Relaxed structures: P21/c MoO2(100) on Cmcm ZrSi(001)

2 cells of MoO2(100) on 3 of ZrSi(001), with [01-1] along [310]; the film is strained by +2.1% and +0.1% in the plane and −0.8% along its normal. The learned potential PET-MAD placed the film on the substrate, for up to three pairs of terminations. DFT then relaxed up to 6 Å on each side of the interface, with the rest of the substrate held and the rest of the film rigid, and the same atoms of each slab alone.

The interface (24 Mo, 48 O, 21 Si and 21 Zr atoms), relaxed in r2SCAN+rVV10:
114
Lattice="5.6443 4.9663 0 -5.6443 4.9663 0 0 0 40.32" pbc="T T F"
Si -3.766 5.591 7.054
Si -0.003 5.591 7.054
Si 3.76 5.591 7.054
Zr -1.883 3.528 7.244
Zr 1.88 3.528 7.244
Zr -0.002 8.494 7.244
Zr -0.001 1.443 8.963
Si -3.763 4.204 9.004
Si 0 4.204 9.004
Si 3.762 4.204 9.004
Zr -1.882 6.409 8.963
Zr 1.881 6.409 8.963
Zr -1.881 3.521 10.868
Zr 1.882 3.521 10.868
Si -3.765 5.745 10.865
Si -0.002 5.745 10.865
Si 3.761 5.745 10.865
Zr 0 8.487 10.868
Zr 0 1.444 12.727
Si -3.763 4.194 12.727
Si 0 4.194 12.727
Si 3.763 4.194 12.727
Zr -1.881 6.411 12.727
Zr 1.881 6.411 12.727
Zr -1.881 3.531 14.598
Zr 1.878 3.528 14.604
Si -3.753 5.733 14.602
Si -0.013 5.728 14.606
Si 3.766 5.742 14.564
Zr 0.003 8.491 14.597
Zr -0.012 1.431 16.423
Zr 1.894 6.394 16.409
Si -3.75 4.178 16.496
Si -0.027 4.173 16.526
Si 3.769 4.22 16.454
Zr -1.886 6.37 16.544
Zr 1.933 3.504 18.293
Zr -0.036 8.457 18.293
Si -3.922 5.642 18.41
Si 0.176 5.642 18.427
Si 3.757 5.713 18.367
Zr -1.934 3.546 18.567
O -3.348 3.092 20.163
O 2.191 3.135 20.283
O -0.713 3.292 20.269
O -0.55 8.257 20.26
Mo -1.914 1.88 21.016
Mo -4.609 4.408 20.993
Mo 0.809 4.412 21.014
Mo -1.884 7.029 21.049
O -0.313 0.779 21.493
O -3.111 5.596 21.541
O 2.393 5.555 21.514
O -0.396 5.814 21.558
O -2.28 2.998 22.601
O 3.344 3.096 22.612
O 0.504 3.313 22.611
O 0.575 8.308 22.596
Mo -0.721 1.859 23.163
Mo -3.5 4.467 23.162
Mo 2.033 4.485 23.171
Mo -0.726 6.924 23.179
O 0.955 0.947 23.898
O -1.866 5.431 23.909
O 3.743 5.399 23.899
O 0.925 5.94 23.901
O -0.7 2.916 24.959
O -3.511 3.453 24.962
O 2.116 3.458 24.965
O -0.689 7.912 24.972
Mo 0.998 1.992 25.712
Mo -1.827 4.392 25.716
Mo 3.817 4.392 25.716
Mo 0.998 6.958 25.712
O -0.262 0.549 26.266
O -0.262 5.515 26.266
O -3.074 5.84 26.267
O 2.57 5.839 26.267
O -2.247 3.34 27.345
O 3.398 3.34 27.345
O 0.554 3.017 27.351
O 0.554 7.983 27.351
Mo 2.131 1.908 27.9
Mo -0.69 4.471 27.898
Mo 4.954 4.471 27.898
Mo 2.13 6.874 27.9
O -4.631 5.398 28.667
O 1.013 5.398 28.667
O -1.81 5.945 28.672
O 3.835 5.945 28.672
O 2.194 2.935 29.725
O -0.628 3.445 29.726
O 2.194 7.902 29.725
O -0.628 8.412 29.726
Mo -1.765 2.024 30.453
Mo -4.588 4.352 30.452
Mo 1.056 4.352 30.452
Mo -1.765 6.991 30.453
O -0.183 0.868 30.988
O -3.005 5.511 30.993
O 2.639 5.511 30.993
O -0.183 5.834 30.988
O -2.135 3.042 32.166
O 0.685 3.335 32.161
O -2.135 8.009 32.166
O 0.685 8.301 32.161
Mo -0.59 1.78 32.602
Mo -3.411 4.594 32.603
Mo 2.233 4.594 32.603
Mo -0.59 6.746 32.602
O -1.827 5.557 33.32
O 3.817 5.557 33.32
O -4.649 5.788 33.319
O 0.996 5.789 33.319

The strained slab of P21/c MoO2(100) alone (24 Mo and 48 O atoms), relaxed in r2SCAN+rVV10:
72
Lattice="5.6443 4.9663 0 -5.6443 4.9663 0 0 0 26.88" pbc="T T F"
O 2.143 3.039 6.946
O -0.679 3.303 6.947
O 2.143 8.006 6.946
O -0.679 8.269 6.947
Mo -1.867 2.088 7.672
Mo -4.689 4.253 7.672
Mo 0.955 4.253 7.671
Mo -1.867 7.055 7.672
O -0.341 0.839 8.103
O -3.164 5.504 8.103
O 2.48 5.504 8.103
O -0.341 5.806 8.103
O -2.297 3.009 9.275
O 3.347 3.009 9.275
O 0.526 3.333 9.275
O 0.526 8.299 9.275
Mo -0.719 1.854 9.807
Mo -3.54 4.487 9.806
Mo 2.104 4.487 9.806
Mo -0.719 6.821 9.807
O 0.957 0.952 10.529
O -1.866 5.391 10.53
O 3.778 5.391 10.53
O 0.957 5.918 10.529
O -0.682 2.897 11.598
O -3.506 3.446 11.602
O 2.138 3.446 11.602
O -0.681 7.864 11.598
Mo 1.02 1.971 12.345
Mo -1.805 4.372 12.349
Mo 3.839 4.372 12.349
Mo 1.02 6.937 12.345
O -0.24 0.528 12.899
O -0.24 5.494 12.899
O -3.052 5.819 12.9
O 2.593 5.819 12.9
O 0.577 2.996 13.984
O -2.224 3.32 13.978
O 3.42 3.32 13.978
O 0.577 7.963 13.984
Mo -0.668 4.45 14.531
Mo 4.976 4.45 14.531
Mo -3.492 6.854 14.533
Mo 2.153 6.854 14.533
O -4.609 5.377 15.3
O 1.035 5.377 15.3
O -1.787 5.924 15.305
O 3.857 5.924 15.305
O 2.216 2.915 16.358
O -0.606 3.425 16.359
O 2.216 7.881 16.358
O -0.606 8.391 16.359
Mo -1.743 2.004 17.086
Mo -4.566 4.331 17.085
Mo 1.078 4.331 17.085
Mo -1.743 6.97 17.086
O -0.161 0.847 17.621
O -2.983 5.49 17.626
O 2.661 5.49 17.626
O -0.161 5.813 17.621
O -2.113 3.022 18.799
O 0.707 3.314 18.794
O -2.113 7.988 18.799
O 0.707 8.281 18.794
Mo -0.568 1.759 19.235
Mo -3.389 4.573 19.236
Mo 2.256 4.573 19.236
Mo -0.568 6.725 19.235
O -1.805 5.536 19.953
O 3.839 5.536 19.953
O -4.626 5.768 19.952
O 1.018 5.768 19.952
